Relaxed structures from a DFT study of Ru at the coincidence interface of Cu(111) with Ta-terminated trigonal Ta2N(0001)

They can include metastable forms and reference structures, such as a clean host or a free molecule. Learned potentials proposed many of the starting structures, and made any amorphous part.

A periodic cell (Cu90N18RuTa36), relaxed in r2SCAN with the first 31 atoms held:
145
Lattice="8.849 2.1896 0 -6.3207 6.5687 0 0 0 24.4581" pbc="T T T"
N 0.414 4.614 19.546
N 3.371 5.349 19.546
N 1.256 7.543 19.546
N -0.437 1.718 19.59
N 2.528 2.434 19.555
N 5.494 3.158 19.59
N -2.545 3.871 19.59
N -4.647 6.081 19.555
N -1.689 6.802 19.555
Ta 1.271 1.219 20.847
Ta 4.208 1.929 20.847
Ta -2.966 5.6 20.847
Ta 7.206 2.64 20.903
Ta -0.844 3.46 20.903
Ta 2.095 4.14 20.853
Ta 4.999 4.837 20.903
Ta 0.005 6.324 20.853
Ta 2.941 7.042 20.853
Cu 0.53 4.938 23.033
Cu 3.032 5.288 23.033
Cu -3.376 7.295 23.031
Cu 1.479 7.28 23.033
Cu 0.284 0.52 23.115
Cu 1.645 2.766 23.072
Cu 4.096 3.133 23.115
Cu -1.868 5.094 23.115
Cu -4.493 5.151 23.072
Cu -0.961 7.4 23.072
Cu -0.794 2.678 23.284
Cu 6.504 2.988 23.284
Cu 5.651 5.271 23.284
Cu 2.967 2.184 0.719
Cu 1.746 4.367 0.679
Cu 0.388 6.529 0.683
Cu -4.631 6.583 0.716
Cu -2.113 6.562 0.718
Cu 2.94 6.624 0.68
Cu 0.471 2.141 0.807
Cu 5.419 2.174 0.811
Cu 7.948 2.18 0.76
Cu -0.796 4.332 0.758
Cu -3.345 4.444 0.808
Cu 4.24 4.441 0.76
Cu -2.103 2.19 0.881
Cu 4.216 1.449 2.828
Cu -0.819 1.455 2.848
Cu 1.714 1.46 2.825
Cu 5.478 3.643 2.848
Cu -2.094 3.666 2.847
Cu 0.452 3.659 2.81
Cu 2.967 3.653 2.797
Cu -0.832 5.839 2.798
Cu 1.701 5.84 2.767
Cu -3.365 5.859 2.826
Cu 4.215 5.854 2.816
Cu 0.433 8.012 2.817
Cu 2.962 8.033 2.795
Cu 0.439 0.727 4.875
Cu -0.821 2.928 4.878
Cu 1.704 2.931 4.876
Cu 4.232 2.924 4.883
Cu 6.767 2.918 4.884
Cu -4.621 5.105 4.879
Cu -2.085 5.111 4.877
Cu 0.448 5.12 4.876
Cu 2.965 5.109 4.888
Cu 5.493 5.104 4.882
Cu -3.353 7.301 4.879
Cu -0.813 7.302 4.881
Cu 1.712 7.291 4.883
Cu -2.078 2.194 6.943
Cu 0.435 2.201 6.921
Cu 2.985 2.211 6.91
Cu 5.522 2.208 6.939
Cu -3.346 4.358 6.922
Cu -0.804 4.371 6.94
Cu -4.628 6.571 6.91
Cu -2.073 6.557 6.907
Cu 8.016 2.19 6.952
Cu 1.717 4.386 6.98
Cu 4.251 4.394 6.967
Cu 0.451 6.569 6.978
Cu 2.972 6.572 6.986
Cu 4.287 1.442 8.898
Cu 1.717 1.51 8.897
Cu -3.387 5.809 8.89
Cu -0.807 1.493 9.011
Cu -2.078 3.641 9.006
Cu 3.073 3.67 9.036
Cu 5.559 3.663 9.05
Cu -0.828 5.76 9.001
Cu 2.912 8.091 9.023
Cu 0.49 3.629 9.06
Cu 1.717 5.834 9.089
Cu 4.246 5.884 9.077
Cu 0.415 8.012 9.077
Cu -3.33 7.297 10.752
Cu 0.571 1.075 11.102
Cu 1.996 3 11.113
Cu -2.43 5.028 11.08
Cu 5.468 5.056 11.142
Cu -4.839 5.388 11.113
Cu -0.906 6.905 11.11
Ru 4.537 2.68 11.24
Cu 7.013 2.927 11.159
Cu -0.871 3.042 11.164
Cu 0.506 4.974 11.194
Cu 3.062 5.22 11.198
Cu 1.59 7.282 11.188
Ta -3.413 7.268 13.247
Ta 5.897 1.481 13.326
Ta 3.741 3.67 13.322
Ta 0.775 2.927 13.374
Ta 6.702 4.367 13.374
Ta -1.245 5.102 13.356
Ta 1.669 5.838 13.4
Ta 4.621 6.526 13.353
Ta 2.496 8.72 13.353
N 2.509 2.414 14.618
N -4.643 6.079 14.628
N -1.71 6.824 14.616
N -0.448 1.681 14.655
N 5.444 3.161 14.653
N -2.539 3.897 14.656
N 0.408 4.622 14.689
N 3.355 5.371 14.701
N 1.244 7.543 14.683
Ta 1.251 1.215 15.916
Ta 4.191 1.946 15.908
Ta 7.151 2.678 15.946
Ta -0.86 3.405 15.935
Ta 2.09 4.135 15.944
Ta 5.042 4.873 15.947
Ta -2.964 5.608 15.91
Ta -0.023 6.33 15.937
Ta 2.94 7.073 15.943
Ta 5.89 1.459 18.291
Ta 8.843 2.192 18.294
Ta 0.832 2.908 18.286
Ta 3.791 3.641 18.293
Ta 6.737 4.375 18.314
Ta -1.278 5.1 18.287
Ta 1.677 5.833 18.283
Ta 4.635 6.564 18.289
Ta -3.378 7.291 18.276

A periodic cell (Cu90N18RuTa36), relaxed in r2SCAN with the first 31 atoms held:
145
Lattice="8.849 2.1896 0 -6.3207 6.5687 0 0 0 24.4581" pbc="T T T"
N 0.414 4.614 19.546
N 3.371 5.349 19.546
N 1.256 7.543 19.546
N -0.437 1.718 19.59
N 2.528 2.434 19.555
N 5.494 3.158 19.59
N -2.545 3.871 19.59
N -4.647 6.081 19.555
N -1.689 6.802 19.555
Ta 1.271 1.219 20.847
Ta 4.208 1.929 20.847
Ta -2.966 5.6 20.847
Ta 7.206 2.64 20.903
Ta -0.844 3.46 20.903
Ta 2.095 4.14 20.853
Ta 4.999 4.837 20.903
Ta 0.005 6.324 20.853
Ta 2.941 7.042 20.853
Cu 0.53 4.938 23.033
Cu 3.032 5.288 23.033
Cu -3.376 7.295 23.031
Cu 1.479 7.28 23.033
Cu 0.284 0.52 23.115
Cu 1.645 2.766 23.072
Cu 4.096 3.133 23.115
Cu -1.868 5.094 23.115
Cu -4.493 5.151 23.072
Cu -0.961 7.4 23.072
Cu -0.794 2.678 23.284
Cu 6.504 2.988 23.284
Cu 5.651 5.271 23.284
Cu 2.951 2.186 0.718
Cu 1.73 4.369 0.681
Cu 0.373 6.532 0.68
Cu -4.646 6.585 0.717
Cu -2.128 6.564 0.715
Cu 2.924 6.626 0.678
Cu 0.457 2.143 0.807
Cu 5.401 2.178 0.805
Cu 7.933 2.182 0.758
Cu -0.811 4.332 0.757
Cu -3.361 4.446 0.807
Cu 4.224 4.443 0.756
Cu 6.732 4.381 0.882
Cu -0.846 1.457 2.847
Cu 1.687 1.463 2.824
Cu 4.188 1.451 2.823
Cu 5.449 3.646 2.844
Cu -2.123 3.671 2.845
Cu 0.423 3.66 2.811
Cu 2.938 3.654 2.794
Cu -0.859 5.841 2.793
Cu 1.671 5.844 2.766
Cu -3.391 5.862 2.824
Cu 4.185 5.856 2.81
Cu 0.402 8.017 2.811
Cu 2.933 8.037 2.793
Cu 0.401 0.732 4.876
Cu 2.927 0.738 4.878
Cu -0.864 2.933 4.877
Cu 1.661 2.935 4.872
Cu 4.191 2.926 4.877
Cu 6.728 2.922 4.879
Cu -4.659 5.107 4.869
Cu -2.124 5.117 4.877
Cu 0.404 5.122 4.879
Cu 2.92 5.113 4.878
Cu 5.452 5.111 4.875
Cu -0.854 7.303 4.872
Cu 1.671 7.296 4.876
Cu 0.374 2.207 6.919
Cu 2.924 2.219 6.905
Cu 5.469 2.204 6.925
Cu 7.967 2.191 6.948
Cu -3.395 4.365 6.922
Cu 4.194 4.4 6.949
Cu 6.715 4.386 6.935
Cu -4.677 6.568 6.905
Cu -2.122 6.567 6.905
Cu -0.862 4.375 6.954
Cu 1.657 4.391 6.977
Cu 0.399 6.572 6.971
Cu 2.924 6.574 6.969
Cu 1.641 1.503 8.881
Cu 4.206 1.458 8.891
Cu -3.425 5.819 8.891
Cu -0.895 1.477 9.005
Cu -2.144 3.627 9.015
Cu 2.994 3.693 9.013
Cu 5.474 3.658 9.013
Cu -0.886 5.773 9.012
Cu 2.861 8.083 9.016
Cu 0.425 3.63 9.078
Cu 1.66 5.852 9.078
Cu 4.195 5.89 9.065
Cu 0.347 8.011 9.064
Cu 2.885 0.735 10.764
Cu 0.454 1.022 11.068
Cu 4.389 2.721 11.058
Cu -0.959 2.963 11.145
Cu 1.963 2.964 11.082
Cu -2.439 5.029 11.065
Cu -4.86 5.354 11.112
Cu -1.041 7.072 11.076
Cu 6.802 2.912 11.155
Cu 5.386 5.016 11.168
Cu 3.019 5.216 11.179
Cu 1.554 7.352 11.191
Ru 0.408 5.032 11.336
Ta 2.926 0.747 13.263
Ta 5.915 1.487 13.339
Ta 0.793 2.945 13.346
Ta 3.747 3.681 13.339
Ta -1.242 5.123 13.326
Ta 6.73 4.376 13.387
Ta 1.696 5.836 13.387
Ta 4.635 6.544 13.368
Ta 2.52 8.735 13.362
N 2.513 2.427 14.636
N 5.446 3.167 14.646
N -4.627 6.091 14.643
N -1.707 6.824 14.628
N -0.431 1.698 14.662
N -2.528 3.897 14.664
N 0.409 4.621 14.689
N 3.378 5.346 14.698
N 1.25 7.547 14.679
Ta 1.257 1.216 15.918
Ta 4.203 1.95 15.912
Ta 7.148 2.681 15.938
Ta 2.104 4.13 15.95
Ta 5.052 4.865 15.946
Ta -2.955 5.604 15.922
Ta -0.015 6.336 15.939
Ta 2.943 7.06 15.941
Ta -0.861 3.403 15.952
Ta 5.891 1.46 18.285
Ta 8.844 2.191 18.288
Ta 0.836 2.908 18.291
Ta 3.792 3.637 18.292
Ta 6.736 4.371 18.315
Ta -1.278 5.101 18.294
Ta 1.68 5.835 18.283
Ta 4.634 6.562 18.29
Ta -3.377 7.293 18.277

A periodic cell (Cu90N18RuTa36), relaxed in r2SCAN with the first 31 atoms held:
145
Lattice="8.849 2.1896 0 -6.3207 6.5687 0 0 0 24.4581" pbc="T T T"
N 0.414 4.614 19.546
N 3.371 5.349 19.546
N 1.256 7.543 19.546
N -0.437 1.718 19.59
N 2.528 2.434 19.555
N 5.494 3.158 19.59
N -2.545 3.871 19.59
N -4.647 6.081 19.555
N -1.689 6.802 19.555
Ta 1.271 1.219 20.847
Ta 4.208 1.929 20.847
Ta -2.966 5.6 20.847
Ta 7.206 2.64 20.903
Ta -0.844 3.46 20.903
Ta 2.095 4.14 20.853
Ta 4.999 4.837 20.903
Ta 0.005 6.324 20.853
Ta 2.941 7.042 20.853
Cu 0.53 4.938 23.033
Cu 3.032 5.288 23.033
Cu -3.376 7.295 23.031
Cu 1.479 7.28 23.033
Cu 0.284 0.52 23.115
Cu 1.645 2.766 23.072
Cu 4.096 3.133 23.115
Cu -1.868 5.094 23.115
Cu -4.493 5.151 23.072
Cu -0.961 7.4 23.072
Cu -0.794 2.678 23.284
Cu 6.504 2.988 23.284
Cu 5.651 5.271 23.284
Cu 2.963 2.193 0.72
Cu 1.742 4.377 0.682
Cu 0.384 6.538 0.681
Cu -4.635 6.593 0.718
Cu -2.116 6.571 0.718
Cu 2.937 6.633 0.681
Cu 0.469 2.151 0.807
Cu 5.413 2.184 0.809
Cu 7.944 2.189 0.761
Cu -0.798 4.34 0.755
Cu 4.237 4.449 0.758
Cu -3.348 4.454 0.806
Cu -2.106 2.2 0.883
Cu -0.824 1.472 2.847
Cu 1.708 1.477 2.827
Cu 4.209 1.464 2.829
Cu -2.099 3.685 2.846
Cu 0.445 3.674 2.812
Cu 2.96 3.669 2.795
Cu 5.471 3.66 2.846
Cu -3.372 5.875 2.825
Cu -0.837 5.854 2.794
Cu 1.693 5.86 2.77
Cu 4.209 5.87 2.813
Cu 0.424 8.029 2.814
Cu 2.954 8.05 2.797
Cu 0.432 0.752 4.88
Cu 2.957 0.757 4.883
Cu 4.22 2.946 4.879
Cu 6.76 2.942 4.878
Cu -0.83 2.951 4.88
Cu 1.693 2.955 4.877
Cu -4.631 5.129 4.879
Cu -2.094 5.139 4.875
Cu 0.439 5.142 4.88
Cu 2.954 5.135 4.88
Cu 5.488 5.13 4.875
Cu -0.822 7.32 4.878
Cu 1.701 7.319 4.887
Cu -2.089 2.223 6.938
Cu 0.421 2.231 6.931
Cu 2.966 2.241 6.916
Cu 5.511 2.231 6.92
Cu -3.355 4.393 6.92
Cu -0.822 4.401 6.943
Cu 4.239 4.428 6.943
Cu -4.644 6.604 6.921
Cu -2.087 6.592 6.909
Cu 8.004 2.223 6.959
Cu 1.703 4.416 6.976
Cu 0.439 6.595 6.984
Cu 2.96 6.602 6.982
Cu 4.271 1.489 8.891
Cu 1.696 1.56 8.924
Cu -3.392 5.849 8.892
Cu -0.831 1.526 9.022
Cu -2.095 3.66 9.012
Cu 3.063 3.732 9.01
Cu 5.537 3.685 9.006
Cu -0.855 5.796 9.006
Cu 2.894 8.116 9.025
Cu 0.473 3.675 9.067
Cu 1.704 5.867 9.09
Cu 4.249 5.926 9.064
Cu 0.394 8.041 9.08
Cu 2.99 0.767 10.754
Cu 0.517 1.082 11.089
Cu 4.581 2.68 11.081
Cu -2.457 5.035 11.081
Cu -4.843 5.446 11.131
Cu -0.959 6.977 11.114
Cu 6.935 2.964 11.169
Cu -0.888 3.083 11.167
Cu 5.44 5.014 11.151
Cu 0.453 5.073 11.168
Cu 3.074 5.372 11.191
Cu 1.554 7.354 11.197
Ru 2.082 3.073 11.277
Ta 2.915 0.743 13.246
Ta 0.79 2.904 13.336
Ta 3.743 3.671 13.314
Ta 5.91 1.484 13.354
Ta 6.713 4.385 13.392
Ta -1.262 5.134 13.356
Ta 1.673 5.839 13.377
Ta 4.628 6.55 13.359
Ta 2.504 8.718 13.359
N 2.514 2.416 14.637
N -4.633 6.091 14.642
N -1.718 6.831 14.629
N -0.448 1.672 14.672
N 5.449 3.158 14.658
N -2.534 3.904 14.659
N 0.405 4.613 14.669
N 3.361 5.349 14.675
N 1.245 7.538 14.676
Ta 1.25 1.208 15.931
Ta 4.203 1.942 15.927
Ta 7.145 2.672 15.946
Ta -0.858 3.403 15.942
Ta 2.091 4.132 15.933
Ta 5.043 4.864 15.937
Ta -2.959 5.597 15.92
Ta -0.018 6.329 15.933
Ta 2.936 7.056 15.935
Ta 8.843 2.188 18.29
Ta 0.832 2.91 18.29
Ta 3.791 3.641 18.291
Ta 6.735 4.372 18.314
Ta -1.277 5.1 18.289
Ta 1.678 5.834 18.278
Ta 4.633 6.561 18.286
Ta -3.378 7.291 18.284
Ta -0.431 8.025 18.293

A periodic cell (Cu90N18RuTa36), relaxed in r2SCAN with the first 31 atoms held:
145
Lattice="8.849 2.1896 0 -6.3207 6.5687 0 0 0 24.4581" pbc="T T T"
N 0.414 4.614 19.546
N 3.371 5.349 19.546
N 1.256 7.543 19.546
N -0.437 1.718 19.59
N 2.528 2.434 19.555
N 5.494 3.158 19.59
N -2.545 3.871 19.59
N -4.647 6.081 19.555
N -1.689 6.802 19.555
Ta 1.271 1.219 20.847
Ta 4.208 1.929 20.847
Ta -2.966 5.6 20.847
Ta 7.206 2.64 20.903
Ta -0.844 3.46 20.903
Ta 2.095 4.14 20.853
Ta 4.999 4.837 20.903
Ta 0.005 6.324 20.853
Ta 2.941 7.042 20.853
Cu 0.53 4.938 23.033
Cu 3.032 5.288 23.033
Cu -3.376 7.295 23.031
Cu 1.479 7.28 23.033
Cu 0.284 0.52 23.115
Cu 1.645 2.766 23.072
Cu 4.096 3.133 23.115
Cu -1.868 5.094 23.115
Cu -4.493 5.151 23.072
Cu -0.961 7.4 23.072
Cu -0.794 2.678 23.284
Cu 6.504 2.988 23.284
Cu 5.651 5.271 23.284
Cu 2.953 2.183 0.717
Cu 1.732 4.365 0.681
Cu 0.374 6.529 0.679
Cu -4.645 6.583 0.716
Cu -2.128 6.561 0.714
Cu 2.925 6.622 0.681
Cu 0.459 2.14 0.807
Cu 5.403 2.175 0.806
Cu 7.935 2.178 0.76
Cu -0.809 4.33 0.759
Cu -3.361 4.443 0.806
Cu 4.227 4.44 0.758
Cu 6.734 4.379 0.881
Cu 4.19 1.446 2.823
Cu -0.844 1.453 2.846
Cu 1.689 1.457 2.824
Cu 5.453 3.642 2.845
Cu -2.12 3.665 2.845
Cu 0.425 3.654 2.814
Cu 2.941 3.65 2.793
Cu -0.858 5.838 2.792
Cu 1.672 5.839 2.766
Cu -3.39 5.856 2.823
Cu 4.189 5.851 2.812
Cu 0.406 8.011 2.812
Cu 2.936 8.031 2.794
Cu 0.405 0.724 4.874
Cu 2.933 0.729 4.877
Cu -0.863 2.923 4.881
Cu 1.667 2.926 4.873
Cu 4.196 2.92 4.873
Cu 6.733 2.916 4.88
Cu -4.656 5.099 4.874
Cu -2.12 5.11 4.875
Cu 0.406 5.114 4.876
Cu 2.925 5.107 4.877
Cu 5.458 5.102 4.88
Cu -0.851 7.297 4.875
Cu 1.675 7.291 4.878
Cu 0.381 2.196 6.919
Cu 2.94 2.205 6.903
Cu 5.476 2.203 6.926
Cu -3.39 4.356 6.922
Cu 4.202 4.391 6.949
Cu -4.672 6.564 6.906
Cu -2.116 6.55 6.905
Cu 7.971 2.191 6.952
Cu -0.858 4.362 6.95
Cu 1.663 4.381 6.964
Cu 6.72 4.375 6.952
Cu 0.403 6.563 6.968
Cu 2.924 6.567 6.973
Cu 4.232 1.433 8.886
Cu 1.658 1.507 8.885
Cu -3.431 5.81 8.895
Cu -0.88 1.486 9.034
Cu -2.15 3.625 9.026
Cu 5.481 3.648 9.044
Cu 2.991 3.677 8.993
Cu -0.885 5.756 9.012
Cu 2.868 8.087 9.011
Cu 0.425 3.629 9.054
Cu 1.657 5.834 9.074
Cu 4.186 5.881 9.056
Cu 0.368 8.006 9.056
Cu 2.909 0.734 10.762
Cu 4.31 2.715 11.026
Cu 0.498 1.025 11.069
Cu 1.922 2.998 11.078
Cu -2.414 5.062 11.086
Cu -4.834 5.33 11.095
Cu -0.969 7.042 11.075
Cu -0.893 3.058 11.161
Cu 0.442 5.028 11.195
Cu 5.386 5.066 11.155
Cu 3.001 5.186 11.186
Cu 1.607 7.256 11.169
Ru 6.791 2.892 11.337
Ta 2.929 0.73 13.258
Ta 5.917 1.481 13.335
Ta 3.768 3.67 13.335
Ta 2.53 8.699 13.346
Ta -2.11 2.195 13.37
Ta 0.81 2.937 13.363
Ta -1.238 5.128 13.361
Ta 1.687 5.82 13.406
Ta 4.631 6.53 13.363
N -0.423 1.69 14.641
N 2.523 2.417 14.633
N -4.621 6.091 14.634
N -1.72 6.821 14.643
N 5.448 3.167 14.652
N -2.53 3.921 14.669
N 0.412 4.617 14.691
N 3.372 5.346 14.688
N 1.247 7.537 14.669
Ta 1.256 1.217 15.921
Ta 4.198 1.943 15.925
Ta 7.155 2.682 15.922
Ta -0.855 3.409 15.944
Ta 2.099 4.13 15.937
Ta 5.048 4.872 15.949
Ta -2.966 5.609 15.922
Ta -0.013 6.331 15.94
Ta 2.942 7.065 15.934
Ta 5.894 1.459 18.288
Ta 8.846 2.189 18.287
Ta 0.836 2.91 18.29
Ta 3.791 3.642 18.292
Ta 6.738 4.374 18.312
Ta -1.275 5.101 18.291
Ta 1.681 5.834 18.28
Ta 4.634 6.563 18.29
Ta -3.377 7.295 18.285

A periodic cell (Cu90N18RuTa36), relaxed in r2SCAN with the first 31 atoms held:
145
Lattice="8.849 2.1896 0 -6.3207 6.5687 0 0 0 24.4581" pbc="T T T"
N 0.414 4.614 19.546
N 3.371 5.349 19.546
N 1.256 7.543 19.546
N -0.437 1.718 19.59
N 2.528 2.434 19.555
N 5.494 3.158 19.59
N -2.545 3.871 19.59
N -4.647 6.081 19.555
N -1.689 6.802 19.555
Ta 1.271 1.219 20.847
Ta 4.208 1.929 20.847
Ta -2.966 5.6 20.847
Ta 7.206 2.64 20.903
Ta -0.844 3.46 20.903
Ta 2.095 4.14 20.853
Ta 4.999 4.837 20.903
Ta 0.005 6.324 20.853
Ta 2.941 7.042 20.853
Cu 0.53 4.938 23.033
Cu 3.032 5.288 23.033
Cu -3.376 7.295 23.031
Cu 1.479 7.28 23.033
Cu 0.284 0.52 23.115
Cu 1.645 2.766 23.072
Cu 4.096 3.133 23.115
Cu -1.868 5.094 23.115
Cu -4.493 5.151 23.072
Cu -0.961 7.4 23.072
Cu -0.794 2.678 23.284
Cu 6.504 2.988 23.284
Cu 5.651 5.271 23.284
Cu 2.847 2.165 0.721
Cu 1.623 4.347 0.691
Cu -2.234 6.539 0.711
Cu 0.266 6.51 0.669
Cu -4.749 6.562 0.728
Cu 2.817 6.604 0.679
Cu 0.356 2.119 0.828
Cu 5.295 2.162 0.791
Cu 7.834 2.16 0.762
Cu -0.922 4.308 0.768
Cu -3.473 4.42 0.809
Cu 4.118 4.424 0.755
Cu 6.628 4.358 0.886
Cu 1.505 1.417 2.844
Cu 4.005 1.413 2.825
Cu 0.233 3.62 2.822
Cu 2.752 3.614 2.793
Cu 5.263 3.609 2.843
Cu -3.582 5.824 2.828
Cu -1.052 5.807 2.799
Cu 1.475 5.808 2.762
Cu 3.994 5.822 2.802
Cu 0.21 7.979 2.813
Cu 2.74 7.996 2.803
Cu -1.034 1.415 2.864
Cu -2.316 3.633 2.851
Cu 0.134 0.666 4.891
Cu 2.664 0.674 4.9
Cu -1.141 2.879 4.877
Cu 1.396 2.874 4.871
Cu 3.923 2.867 4.884
Cu 6.451 2.858 4.896
Cu -2.406 5.072 4.881
Cu 0.125 5.072 4.875
Cu 2.651 5.067 4.857
Cu 5.177 5.063 4.873
Cu -1.131 7.247 4.906
Cu 1.39 7.241 4.889
Cu 3.915 7.245 4.876
Cu 0.024 2.134 6.897
Cu 2.579 2.117 6.919
Cu -3.753 4.312 6.941
Cu -1.242 4.328 6.924
Cu 1.315 4.335 6.92
Cu 3.841 4.326 6.923
Cu 6.342 4.318 6.924
Cu -5.013 6.485 6.942
Cu 5.094 2.119 6.985
Cu 7.619 2.117 6.972
Cu -2.478 6.486 6.974
Cu 0.045 6.5 7.007
Cu 2.574 6.515 6.971
Cu 1.186 1.383 8.891
Cu -0.041 3.63 8.906
Cu 2.543 3.565 8.92
Cu 3.707 1.293 9.03
Cu -1.372 1.435 8.965
Cu -2.584 3.567 9.008
Cu 4.982 3.56 9.04
Cu -3.866 5.715 9.027
Cu 3.77 5.749 9.031
Cu -1.295 5.72 9.094
Cu 1.295 5.794 9.081
Cu -0.082 7.947 9.09
Cu 2.458 8.01 9.081
Cu 1.192 2.854 10.777
Cu -0.413 0.967 11.081
Cu 3.619 2.563 11.096
Cu -1.287 3.176 11.093
Cu 2.59 4.789 11.149
Cu -2.78 5.027 11.145
Cu 3.441 7.026 11.15
Cu 6.056 2.874 11.168
Cu 5.009 5.002 11.179
Cu 0.165 5.1 11.161
Ru -4.317 7.062 11.197
Cu -1.445 7.051 11.202
Cu 1.087 7.378 11.213
Ta 0.849 2.95 13.253
Ta -6.245 6.536 13.331
Ta -3.25 7.326 13.326
Ta -2.056 2.172 13.351
Ta 3.882 3.698 13.378
Ta -4.143 4.406 13.379
Ta -1.222 5.125 13.36
Ta 1.726 5.865 13.368
Ta -0.353 8.033 13.395
N -0.36 1.698 14.628
N 2.558 2.452 14.611
N 0.468 4.615 14.642
N -4.575 6.107 14.65
N 5.53 3.169 14.682
N -2.474 3.889 14.66
N 3.413 5.376 14.661
N -1.614 6.807 14.707
N 1.317 7.554 14.685
Ta 1.311 1.232 15.91
Ta 4.256 1.96 15.941
Ta 7.211 2.689 15.939
Ta -0.796 3.406 15.919
Ta 2.146 4.14 15.924
Ta 5.096 4.874 15.938
Ta -2.906 5.603 15.945
Ta 0.05 6.324 15.948
Ta 2.989 7.058 15.947
Ta 0.004 0.003 18.292
Ta 5.902 1.46 18.292
Ta -2.102 2.185 18.308
Ta 0.842 2.912 18.284
Ta 3.8 3.641 18.291
Ta -4.203 4.37 18.295
Ta -1.264 5.099 18.289
Ta 1.691 5.833 18.287
Ta -3.368 7.293 18.284

A periodic cell (Cu90N18RuTa36), relaxed in r2SCAN with the first 31 atoms held:
145
Lattice="8.849 2.1896 0 -6.3207 6.5687 0 0 0 24.4581" pbc="T T T"
N 0.414 4.614 19.546
N 3.371 5.349 19.546
N 1.256 7.543 19.546
N -0.437 1.718 19.59
N 2.528 2.434 19.555
N 5.494 3.158 19.59
N -2.545 3.871 19.59
N -4.647 6.081 19.555
N -1.689 6.802 19.555
Ta 1.271 1.219 20.847
Ta 4.208 1.929 20.847
Ta -2.966 5.6 20.847
Ta 7.206 2.64 20.903
Ta -0.844 3.46 20.903
Ta 2.095 4.14 20.853
Ta 4.999 4.837 20.903
Ta 0.005 6.324 20.853
Ta 2.941 7.042 20.853
Cu 0.53 4.938 23.033
Cu 3.032 5.288 23.033
Cu -3.376 7.295 23.031
Cu 1.479 7.28 23.033
Cu 0.284 0.52 23.115
Cu 1.645 2.766 23.072
Cu 4.096 3.133 23.115
Cu -1.868 5.094 23.115
Cu -4.493 5.151 23.072
Cu -0.961 7.4 23.072
Cu -0.794 2.678 23.284
Cu 6.504 2.988 23.284
Cu 5.651 5.271 23.284
Cu 2.954 2.183 0.716
Cu 1.734 4.364 0.68
Cu 0.377 6.528 0.68
Cu -4.64 6.58 0.716
Cu -2.123 6.562 0.716
Cu 2.929 6.622 0.679
Cu 0.461 2.138 0.808
Cu 5.405 2.175 0.807
Cu 7.937 2.179 0.758
Cu -0.807 4.329 0.759
Cu -3.355 4.443 0.807
Cu 4.23 4.439 0.758
Cu 6.736 4.378 0.883
Cu 4.193 1.448 2.824
Cu 1.694 1.451 2.825
Cu 2.946 3.648 2.793
Cu 0.431 3.652 2.811
Cu -0.851 5.835 2.793
Cu 1.679 5.837 2.765
Cu -3.379 5.855 2.824
Cu 4.196 5.851 2.81
Cu 0.41 8.01 2.811
Cu 2.941 8.03 2.793
Cu -0.838 1.452 2.852
Cu 5.458 3.641 2.851
Cu -2.115 3.663 2.851
Cu 0.411 0.719 4.882
Cu 2.941 0.727 4.88
Cu -0.851 2.922 4.885
Cu 1.673 2.918 4.87
Cu 4.2 2.921 4.883
Cu 6.739 2.912 4.885
Cu -4.643 5.101 4.87
Cu -2.107 5.108 4.882
Cu 0.416 5.11 4.875
Cu 2.936 5.106 4.874
Cu 5.465 5.102 4.885
Cu -0.849 7.297 4.869
Cu 1.68 7.29 4.873
Cu 0.391 2.188 6.929
Cu 2.945 2.2 6.912
Cu 5.479 2.203 6.929
Cu -3.373 4.356 6.928
Cu 6.731 4.375 6.949
Cu -4.661 6.564 6.912
Cu -2.109 6.553 6.912
Cu 7.976 2.183 6.961
Cu -0.84 4.36 6.96
Cu 1.678 4.363 6.955
Cu 4.21 4.394 6.961
Cu 0.396 6.571 6.955
Cu 2.949 6.575 6.955
Cu 4.245 1.432 8.903
Cu 1.675 1.506 8.904
Cu -3.426 5.811 8.903
Cu -0.868 1.489 9.032
Cu -2.139 3.618 9.031
Cu 5.5 3.643 9.032
Cu 3.042 3.655 9.031
Cu -0.901 5.742 9.032
Cu 2.88 8.112 9.031
Cu 0.448 3.601 9.087
Ru 1.673 5.838 9.059
Cu 4.222 5.892 9.086
Cu 0.351 8.018 9.087
Cu -3.38 7.295 10.763
Cu 0.518 1.142 11.113
Cu 4.505 2.619 11.113
Cu -2.529 4.991 11.112
Cu 6.902 2.927 11.179
Cu 2.081 3.007 11.152
Cu -0.947 3.063 11.177
Cu 0.497 4.961 11.209
Cu 5.383 4.954 11.176
Cu 3.019 5.258 11.209
Cu -4.927 5.416 11.152
Cu -0.978 6.9 11.152
Cu 1.504 7.297 11.208
Ta 2.936 0.733 13.245
Ta 5.912 1.486 13.366
Ta 0.795 2.935 13.365
Ta 3.757 3.677 13.355
Ta 6.728 4.384 13.387
Ta -1.245 5.118 13.355
Ta 1.673 5.841 13.384
Ta 4.629 6.536 13.365
Ta 2.505 8.73 13.357
N 2.515 2.417 14.628
N -4.63 6.094 14.628
N -1.714 6.827 14.629
N -0.432 1.693 14.658
N 5.454 3.173 14.658
N -2.529 3.905 14.659
N 0.413 4.627 14.681
N 3.357 5.359 14.682
N 1.251 7.542 14.681
Ta 1.257 1.219 15.919
Ta 4.197 1.95 15.919
Ta 7.151 2.685 15.941
Ta -0.856 3.411 15.941
Ta 2.097 4.136 15.937
Ta 5.048 4.872 15.941
Ta -2.96 5.608 15.919
Ta -0.016 6.334 15.937
Ta 2.942 7.064 15.938
Ta 5.892 1.459 18.287
Ta 8.844 2.19 18.289
Ta 0.834 2.909 18.287
Ta 3.792 3.64 18.29
Ta 6.736 4.373 18.313
Ta -1.276 5.1 18.29
Ta 1.679 5.834 18.282
Ta 4.635 6.562 18.287
Ta -3.376 7.293 18.281
